Relaxed structures from a DFT study of MoOBr3 adsorbed on Mo(110)

They can include metastable forms and reference structures, such as a clean host or a free molecule. Learned potentials proposed many of the starting structures, and made any amorphous part.

A slab (Br3Mo65O), relaxed in rev-vdW-DF2 with the first 32 atoms held:
69
Lattice="10.9074 0 0 -3.6358 10.2836 0 0 0 22.5" pbc="T T F"
Mo 0 0 6
Mo 2.727 0 6
Mo 5.454 0 6
Mo 8.181 0 6
Mo -0.909 2.571 6
Mo 1.818 2.571 6
Mo 4.545 2.571 6
Mo 7.272 2.571 6
Mo -1.818 5.142 6
Mo 0.909 5.142 6
Mo 3.636 5.142 6
Mo 6.363 5.142 6
Mo -2.727 7.713 6
Mo 0 7.713 6
Mo 2.727 7.713 6
Mo 5.454 7.713 6
Mo 0.909 1.285 8.226
Mo 3.636 1.285 8.226
Mo 6.363 1.285 8.226
Mo 9.089 1.285 8.226
Mo 0 3.856 8.226
Mo 2.727 3.856 8.226
Mo 5.454 3.856 8.226
Mo 8.181 3.856 8.226
Mo -0.909 6.427 8.226
Mo 1.818 6.427 8.226
Mo 4.545 6.427 8.226
Mo 7.272 6.427 8.226
Mo -1.818 8.998 8.226
Mo 0.909 8.998 8.226
Mo 3.636 8.998 8.226
Mo 6.363 8.998 8.226
Mo 4.562 2.604 10.433
Mo 7.284 2.583 10.447
Mo 3.635 5.158 10.449
Mo 5.451 0.018 10.452
Mo 8.175 0.003 10.472
Mo -0.902 2.562 10.459
Mo 1.831 2.572 10.47
Mo -1.803 5.125 10.454
Mo 0.915 5.132 10.479
Mo 6.371 5.142 10.476
Mo -0.026 7.699 10.48
Mo 2.728 7.721 10.47
Mo 5.433 7.719 10.466
Mo 8.169 7.692 10.458
Mo -0.903 10.262 10.465
Mo 7.271 10.28 10.464
Mo 0.875 1.268 12.615
Mo 3.663 1.348 12.612
Mo 6.376 1.281 12.619
Mo 9.07 1.314 12.581
Mo -0.017 3.888 12.605
Mo 5.471 3.857 12.559
Mo 8.216 3.874 12.618
Mo 1.918 6.325 12.595
Mo 4.549 6.437 12.621
Mo 7.287 6.402 12.563
Mo 6.348 9.019 12.631
Mo 2.715 3.851 12.702
Mo -0.861 6.421 12.709
Mo 0.93 8.941 12.66
Mo -1.873 8.965 12.663
Mo 3.634 8.951 12.659
O -0.51 8.094 14.005
Mo -0.474 10.184 14.524
Br 2.263 10 14.902
Br -3.079 10.042 14.955
Br 3.249 2.544 15.101

A slab (Br3Mo65O), relaxed in rev-vdW-DF2 with the first 32 atoms held:
69
Lattice="10.9074 0 0 -3.6358 10.2836 0 0 0 22.5" pbc="T T F"
Mo 0 0 6
Mo 2.727 0 6
Mo 5.454 0 6
Mo 8.181 0 6
Mo -0.909 2.571 6
Mo 1.818 2.571 6
Mo 4.545 2.571 6
Mo 7.272 2.571 6
Mo -1.818 5.142 6
Mo 0.909 5.142 6
Mo 3.636 5.142 6
Mo 6.363 5.142 6
Mo -2.727 7.713 6
Mo 0 7.713 6
Mo 2.727 7.713 6
Mo 5.454 7.713 6
Mo 0.909 1.285 8.226
Mo 3.636 1.285 8.226
Mo 6.363 1.285 8.226
Mo 9.089 1.285 8.226
Mo 0 3.856 8.226
Mo 2.727 3.856 8.226
Mo 5.454 3.856 8.226
Mo 8.181 3.856 8.226
Mo -0.909 6.427 8.226
Mo 1.818 6.427 8.226
Mo 4.545 6.427 8.226
Mo 7.272 6.427 8.226
Mo -1.818 8.998 8.226
Mo 0.909 8.998 8.226
Mo 3.636 8.998 8.226
Mo 6.363 8.998 8.226
Mo -0.884 2.6 10.433
Mo 1.833 2.576 10.449
Mo -1.811 5.159 10.446
Mo -0.004 0.014 10.469
Mo 2.715 0.003 10.479
Mo 8.158 -0.001 10.465
Mo 4.552 2.576 10.471
Mo 7.289 2.575 10.452
Mo 3.649 5.125 10.465
Mo 6.367 5.138 10.473
Mo 0.907 5.15 10.476
Mo -0.022 7.721 10.453
Mo 2.711 7.695 10.458
Mo 5.45 7.712 10.465
Mo 8.169 7.717 10.46
Mo 1.813 10.255 10.481
Mo 3.506 1.347 12.596
Mo 9.14 1.334 12.61
Mo -0.007 3.875 12.559
Mo 2.735 3.865 12.621
Mo 8.17 3.869 12.62
Mo 1.789 6.436 12.563
Mo 4.569 6.421 12.631
Mo 7.306 6.419 12.582
Mo -0.905 6.468 12.618
Mo -1.785 8.994 12.605
Mo 6.355 8.962 12.616
Mo 0.909 1.274 12.702
Mo 6.303 1.288 12.661
Mo 5.411 3.841 12.661
Mo 3.621 8.938 12.664
Mo 0.886 9.044 12.707
O 2.349 9.936 14.006
Mo 7.944 0.379 14.523
Br 6.861 2.897 14.907
Br 5.042 8.16 14.954
Br 10.406 1.344 15.099

A slab (Br3Mo65O), relaxed in rev-vdW-DF2 with the first 32 atoms held:
69
Lattice="10.9074 0 0 -3.6358 10.2836 0 0 0 22.5" pbc="T T F"
Mo 0 0 6
Mo 2.727 0 6
Mo 5.454 0 6
Mo 8.181 0 6
Mo -0.909 2.571 6
Mo 1.818 2.571 6
Mo 4.545 2.571 6
Mo 7.272 2.571 6
Mo -1.818 5.142 6
Mo 0.909 5.142 6
Mo 3.636 5.142 6
Mo 6.363 5.142 6
Mo -2.727 7.713 6
Mo 0 7.713 6
Mo 2.727 7.713 6
Mo 5.454 7.713 6
Mo 0.909 1.285 8.226
Mo 3.636 1.285 8.226
Mo 6.363 1.285 8.226
Mo 9.089 1.285 8.226
Mo 0 3.856 8.226
Mo 2.727 3.856 8.226
Mo 5.454 3.856 8.226
Mo 8.181 3.856 8.226
Mo -0.909 6.427 8.226
Mo 1.818 6.427 8.226
Mo 4.545 6.427 8.226
Mo 7.272 6.427 8.226
Mo -1.818 8.998 8.226
Mo 0.909 8.998 8.226
Mo 3.636 8.998 8.226
Mo 6.363 8.998 8.226
Mo -0.901 2.561 10.449
Mo 4.569 2.603 10.447
Mo 0.921 5.137 10.449
Mo 5.455 7.712 10.448
Mo -0.932 10.251 10.447
Mo 5.432 0.015 10.49
Mo 8.165 0 10.487
Mo 1.81 2.577 10.45
Mo 7.28 2.582 10.452
Mo -1.814 5.139 10.475
Mo 3.644 5.152 10.453
Mo 6.364 5.158 10.469
Mo -0.007 7.701 10.452
Mo 2.721 7.727 10.487
Mo 8.165 7.706 10.469
Mo 7.265 10.274 10.453
Mo 3.585 1.321 12.571
Mo 9.128 1.296 12.601
Mo 8.194 3.846 12.573
Mo -0.028 3.875 12.605
Mo 5.427 3.875 12.632
Mo -0.896 6.418 12.573
Mo 1.822 6.386 12.601
Mo 4.543 6.431 12.615
Mo 7.252 6.441 12.588
Mo -1.843 9.018 12.632
Mo 6.358 8.999 12.615
Mo 0.856 1.338 12.655
Mo 6.463 1.286 12.71
Mo 2.66 3.889 12.655
Mo 0.941 8.903 12.711
Mo 3.733 8.93 12.661
O 2.433 9.849 13.976
Mo 4.444 0.716 14.602
Br 2.224 2.286 14.979
Br 6.038 2.735 15.039
Br -0.564 8.824 15.04

A slab (Br3Mo65O), relaxed in rev-vdW-DF2 with the first 32 atoms held:
69
Lattice="10.9074 0 0 -3.6358 10.2836 0 0 0 22.5" pbc="T T F"
Mo 0 0 6
Mo 2.727 0 6
Mo 5.454 0 6
Mo 8.181 0 6
Mo -0.909 2.571 6
Mo 1.818 2.571 6
Mo 4.545 2.571 6
Mo 7.272 2.571 6
Mo -1.818 5.142 6
Mo 0.909 5.142 6
Mo 3.636 5.142 6
Mo 6.363 5.142 6
Mo -2.727 7.713 6
Mo 0 7.713 6
Mo 2.727 7.713 6
Mo 5.454 7.713 6
Mo 0.909 1.285 8.226
Mo 3.636 1.285 8.226
Mo 6.363 1.285 8.226
Mo 9.089 1.285 8.226
Mo 0 3.856 8.226
Mo 2.727 3.856 8.226
Mo 5.454 3.856 8.226
Mo 8.181 3.856 8.226
Mo -0.909 6.427 8.226
Mo 1.818 6.427 8.226
Mo 4.545 6.427 8.226
Mo 7.272 6.427 8.226
Mo -1.818 8.998 8.226
Mo 0.909 8.998 8.226
Mo 3.636 8.998 8.226
Mo 6.363 8.998 8.226
Mo 1.792 2.544 10.433
Mo 9.983 2.566 10.448
Mo -0.916 10.268 10.447
Mo 5.449 0.005 10.472
Mo 8.167 0.017 10.465
Mo 4.527 2.568 10.452
Mo 7.264 2.567 10.47
Mo -1.807 5.14 10.479
Mo 0.912 5.13 10.47
Mo 3.658 5.144 10.465
Mo 6.367 5.171 10.481
Mo -2.705 7.705 10.453
Mo 0.01 7.709 10.459
Mo 2.73 7.715 10.464
Mo 5.469 7.731 10.458
Mo -3.634 10.276 10.476
Mo 0.914 1.269 12.559
Mo 3.644 1.275 12.619
Mo 9.081 1.279 12.622
Mo 2.675 3.811 12.613
Mo 8.309 3.797 12.595
Mo -0.945 6.434 12.606
Mo 1.822 6.466 12.615
Mo -1.823 8.959 12.618
Mo 0.875 9.007 12.581
Mo 3.61 9.007 12.632
Mo 6.392 8.992 12.562
Mo 6.405 1.304 12.659
Mo 0.001 3.87 12.703
Mo 5.513 3.856 12.661
Mo 7.294 6.383 12.709
Mo 4.557 6.49 12.663
O 5.83 5.495 14.005
Mo 3.872 4.766 14.524
Br 4.958 2.247 14.904
Br 3.139 7.271 14.954
Br 1.409 3.807 15.102

A slab (Br3Mo65O), relaxed in rev-vdW-DF2 with the first 32 atoms held:
69
Lattice="10.9074 0 0 -3.6358 10.2836 0 0 0 22.5" pbc="T T F"
Mo 0 0 6
Mo 2.727 0 6
Mo 5.454 0 6
Mo 8.181 0 6
Mo -0.909 2.571 6
Mo 1.818 2.571 6
Mo 4.545 2.571 6
Mo 7.272 2.571 6
Mo -1.818 5.142 6
Mo 0.909 5.142 6
Mo 3.636 5.142 6
Mo 6.363 5.142 6
Mo -2.727 7.713 6
Mo 0 7.713 6
Mo 2.727 7.713 6
Mo 5.454 7.713 6
Mo 0.909 1.285 8.226
Mo 3.636 1.285 8.226
Mo 6.363 1.285 8.226
Mo 9.089 1.285 8.226
Mo 0 3.856 8.226
Mo 2.727 3.856 8.226
Mo 5.454 3.856 8.226
Mo 8.181 3.856 8.226
Mo -0.909 6.427 8.226
Mo 1.818 6.427 8.226
Mo 4.545 6.427 8.226
Mo 7.272 6.427 8.226
Mo -1.818 8.998 8.226
Mo 0.909 8.998 8.226
Mo 3.636 8.998 8.226
Mo 6.363 8.998 8.226
Mo 5.466 7.727 10.441
Mo 2.748 7.753 10.428
Mo 2.726 0.002 10.466
Mo 5.447 0.021 10.46
Mo 8.18 0.008 10.479
Mo 9.986 2.545 10.455
Mo 1.794 2.562 10.455
Mo 4.542 2.577 10.461
Mo 7.257 2.587 10.472
Mo -1.801 5.13 10.497
Mo 0.899 5.129 10.461
Mo 6.349 5.149 10.47
Mo 3.626 5.155 10.466
Mo -2.715 7.706 10.456
Mo 0.008 7.72 10.466
Mo 7.273 10.265 10.453
Mo 3.658 1.269 12.591
Mo 6.344 1.294 12.613
Mo 9.075 1.272 12.563
Mo 2.736 3.868 12.626
Mo 8.112 3.864 12.625
Mo 4.574 6.439 12.635
Mo 7.243 6.449 12.591
Mo 1.86 6.519 12.563
Mo -1.801 8.958 12.6
Mo 3.651 8.996 12.561
Mo 6.369 8.991 12.603
Mo 0.936 1.275 12.652
Mo -0.012 3.784 12.685
Mo 5.491 3.819 12.655
Mo -0.989 6.417 12.716
Mo 0.841 9.028 12.682
O -0.734 5.101 14.226
Mo 1.271 5.138 14.507
Br 4.085 4.873 14.858
Br 1.529 7.793 15.002
Br 0.886 2.524 15.064
